Relaxed crystal structures

LiSr2Nb3O10 (I-4m2), relaxed in r2SCAN:
{"group": "I-4m2", "cell": {"a": 3.929, "c": 27.73}, "sites": [["Li", "2c", 0, 0.5, 0.25], ["Sr", "4e", 0, 0, 0.4198], ["Nb", "2a", 0, 0, 0], ["Nb", "4e", 0, 0, 0.1575], ["O", "4f", 0, 0.5, 0.0002], ["O", "4e", 0, 0, 0.0704], ["O", "4e", 0, 0, 0.2211], ["O", "4f", 0, 0.5, 0.1434], ["O", "4f", 0, 0.5, 0.8583]]}

CsCa2Nb3O10 (P4/mmm), relaxed in r2SCAN:
{"group": "P4/mmm", "cell": {"a": 3.918, "c": 15.246}, "sites": [["Cs", "1a", 0, 0, 0], ["Ca", "2g", 0, 0, 0.3526], ["Nb", "1d", 0.5, 0.5, 0.5], ["Nb", "2h", 0.5, 0.5, 0.2224], ["O", "2e", 0, 0.5, 0.5], ["O", "2h", 0.5, 0.5, 0.1064], ["O", "2h", 0.5, 0.5, 0.3725], ["O", "4i", 0, 0.5, 0.2501]]}

KBa2Nb3O10 (I4mm), relaxed in r2SCAN:
{"group": "I4mm", "cell": {"a": 3.976, "c": 29.824}, "sites": [["K", "2a", 0, 0, 0.567], ["Ba", "2a", 0, 0, 0.7081], ["Ba", "2a", 0, 0, 0.3019], ["Nb", "2a", 0, 0, 0.9986], ["Nb", "2a", 0, 0, 0.1368], ["Nb", "2a", 0, 0, 0.8712], ["O", "2a", 0, 0, 0.0745], ["O", "2a", 0, 0, 0.2085], ["O", "2a", 0, 0, 0.9352], ["O", "2a", 0, 0, 0.8009], ["O", "4b", 0, 0.5, 0.0058], ["O", "4b", 0, 0.5, 0.1424], ["O", "4b", 0, 0.5, 0.8652]]}

KBa2Nb3O10 (Amm2), relaxed in r2SCAN:
{"group": "Amm2", "cell": {"a": 3.988, "b": 4.002, "c": 28.91}, "sites": [["K", "2b", 0.5, 0, 0.5697], ["Ba", "2b", 0.5, 0, 0.721], ["Ba", "2b", 0.5, 0, 0.4246], ["Nb", "2a", 0, 0, -0.0001], ["Nb", "2a", 0, 0, 0.1402], ["Nb", "2a", 0, 0, 0.8465], ["O", "2a", 0, 0, 0.0678], ["O", "2a", 0, 0, 0.2053], ["O", "2a", 0, 0, 0.9311], ["O", "2a", 0, 0, 0.7849], ["O", "2b", 0.5, 0, -0.0018], ["O", "2a", 0, 0, 0.4983], ["O", "2b", 0.5, 0, 0.1397], ["O", "2a", 0, 0, 0.6392], ["O", "2b", 0.5, 0, 0.8574], ["O", "2a", 0, 0, 0.3581]]}

KBa2Nb3O10 (Amm2), relaxed in r2SCAN:
{"group": "Amm2", "cell": {"a": 3.972, "b": 3.981, "c": 29.505}, "sites": [["Ba", "2b", 0.5, 0, 0.567], ["Ba", "2b", 0.5, 0, 0.7266], ["K", "2b", 0.5, 0, 0.417], ["Nb", "2a", 0, 0, 0.991], ["Nb", "2a", 0, 0, 0.1409], ["Nb", "2a", 0, 0, 0.8448], ["O", "2a", 0, 0, 0.0704], ["O", "2a", 0, 0, 0.2046], ["O", "2a", 0, 0, 0.9301], ["O", "2a", 0, 0, 0.7837], ["O", "2b", 0.5, 0, -0.0002], ["O", "2a", 0, 0, 0.4997], ["O", "2b", 0.5, 0, 0.1386], ["O", "2a", 0, 0, 0.6381], ["O", "2b", 0.5, 0, 0.8545], ["O", "2a", 0, 0, 0.3557]]}

NaBa2Nb3O10 (Amm2), relaxed in r2SCAN:
{"group": "Amm2", "cell": {"a": 3.958, "b": 3.97, "c": 29.285}, "sites": [["Ba", "2b", 0.5, 0, 0.567], ["Ba", "2b", 0.5, 0, 0.7276], ["Na", "2b", 0.5, 0, 0.4067], ["Nb", "2a", 0, 0, 0.9901], ["Nb", "2a", 0, 0, 0.1419], ["Nb", "2a", 0, 0, 0.8485], ["O", "2a", 0, 0, 0.0713], ["O", "2a", 0, 0, 0.2065], ["O", "2a", 0, 0, 0.9289], ["O", "2a", 0, 0, 0.7869], ["O", "2b", 0.5, 0, 0.9999], ["O", "2a", 0, 0, 0.4996], ["O", "2b", 0.5, 0, 0.14], ["O", "2a", 0, 0, 0.6395], ["O", "2b", 0.5, 0, 0.8589], ["O", "2a", 0, 0, 0.3599]]}

KSr2Nb3O10 (Amm2), relaxed in r2SCAN:
{"group": "Amm2", "cell": {"a": 3.924, "b": 3.953, "c": 28.832}, "sites": [["Sr", "2b", 0.5, 0, 0.567], ["Sr", "2b", 0.5, 0, 0.727], ["K", "2b", 0.5, 0, 0.417], ["Nb", "2a", 0, 0, 0.993], ["Nb", "2a", 0, 0, 0.141], ["Nb", "2a", 0, 0, 0.8422], ["O", "2a", 0, 0, 0.0699], ["O", "2a", 0, 0, 0.2063], ["O", "2a", 0, 0, 0.9302], ["O", "2a", 0, 0, 0.7794], ["O", "2b", 0.5, 0, 0.003], ["O", "2a", 0, 0, 0.5026], ["O", "2b", 0.5, 0, 0.1373], ["O", "2a", 0, 0, 0.6368], ["O", "2b", 0.5, 0, 0.8525], ["O", "2a", 0, 0, 0.3536]]}

KBa2Ta3O10 (Amm2), relaxed in r2SCAN:
{"group": "Amm2", "cell": {"a": 3.972, "b": 3.978, "c": 29.334}, "sites": [["Ba", "2b", 0.5, 0, 0.567], ["Ba", "2b", 0.5, 0, 0.7309], ["K", "2b", 0.5, 0, 0.4187], ["Ta", "2a", 0, 0, 0.9918], ["Ta", "2a", 0, 0, 0.1412], ["Ta", "2a", 0, 0, 0.8481], ["O", "2a", 0, 0, 0.0689], ["O", "2a", 0, 0, 0.205], ["O", "2a", 0, 0, 0.9297], ["O", "2a", 0, 0, 0.7858], ["O", "2b", 0.5, 0, -0.0006], ["O", "2a", 0, 0, 0.4994], ["O", "2b", 0.5, 0, 0.1376], ["O", "2a", 0, 0, 0.6372], ["O", "2b", 0.5, 0, 0.8562], ["O", "2a", 0, 0, 0.3576]]}

RbBa2Nb3O10 (Amm2), relaxed in r2SCAN:
{"group": "Amm2", "cell": {"a": 3.948, "b": 3.961, "c": 31.268}, "sites": [["Ba", "2b", 0.5, 0, 0.567], ["Ba", "2b", 0.5, 0, 0.7166], ["Rb", "2b", 0.5, 0, 0.4122], ["Nb", "2a", 0, 0, 0.9934], ["Nb", "2a", 0, 0, 0.1379], ["Nb", "2a", 0, 0, 0.8317], ["O", "2a", 0, 0, 0.073], ["O", "2a", 0, 0, 0.1991], ["O", "2a", 0, 0, 0.9367], ["O", "2a", 0, 0, 0.7747], ["O", "2b", 0.5, 0, 0.004], ["O", "2a", 0, 0, 0.5037], ["O", "2b", 0.5, 0, 0.137], ["O", "2a", 0, 0, 0.6365], ["O", "2b", 0.5, 0, 0.8443], ["O", "2a", 0, 0, 0.3449]]}
